Relaxed crystal structures

K4Ni3O6 (P1), relaxed in r2SCAN+U:
{"group": "P1", "cell": {"a": 5.387, "b": 5.428, "c": 7.769, "alpha": 89.03, "beta": 88.28, "gamma": 68.44}, "sites": [["K", "1a", 0, 0, 0], ["K", "1a", 0.0225, 0.0316, 0.5078], ["K", "1a", 0.6586, 0.672, 0.2611], ["K", "1a", 0.6993, 0.7037, 0.7784], ["Ni", "1a", 0.3012, 0.3093, 0.223], ["Ni", "1a", 0.3516, 0.3512, 0.8925], ["Ni", "1a", 0.375, 0.3902, 0.5608], ["O", "1a", 0.0801, 0.4804, 0.0439], ["O", "1a", 0.1285, 0.5504, 0.3958], ["O", "1a", 0.2178, 0.6254, 0.7295], ["O", "1a", 0.48, 0.0749, 0.0479], ["O", "1a", 0.5269, 0.1497, 0.4003], ["O", "1a", 0.6168, 0.2207, 0.7354]]}

Ni2P2O7 (P21/c), relaxed in r2SCAN+U:
{"group": "P2_1/c", "cell": {"a": 4.474, "b": 9.902, "c": 5.209, "beta": 97.39}, "sites": [["Ni", "4e", 0.4031, 0.1565, 0.5818], ["P", "4e", 0.1426, 0.6119, 0.3428], ["O", "2a", 0, 0, 0], ["O", "4e", 0.1165, 0.2046, 0.2605], ["O", "4e", 0.2864, 0.5425, 0.1271], ["O", "4e", 0.3817, 0.6788, 0.5369]]}

K2NiO2 (I4/mmm), relaxed in r2SCAN+U:
{"group": "I4/mmm", "cell": {"a": 3.913, "c": 12.846}, "sites": [["K", "4e", 0, 0, 0.3431], ["Ni", "2a", 0, 0, 0], ["O", "4e", 0, 0, 0.1321]]}

K2NiO2 (I4/mmm), relaxed in HSE06:
{"group": "I4/mmm", "cell": {"a": 3.959, "c": 12.876}, "sites": [["K", "4e", 0, 0, 0.3421], ["Ni", "2a", 0, 0, 0], ["O", "4e", 0, 0, 0.1312]]}
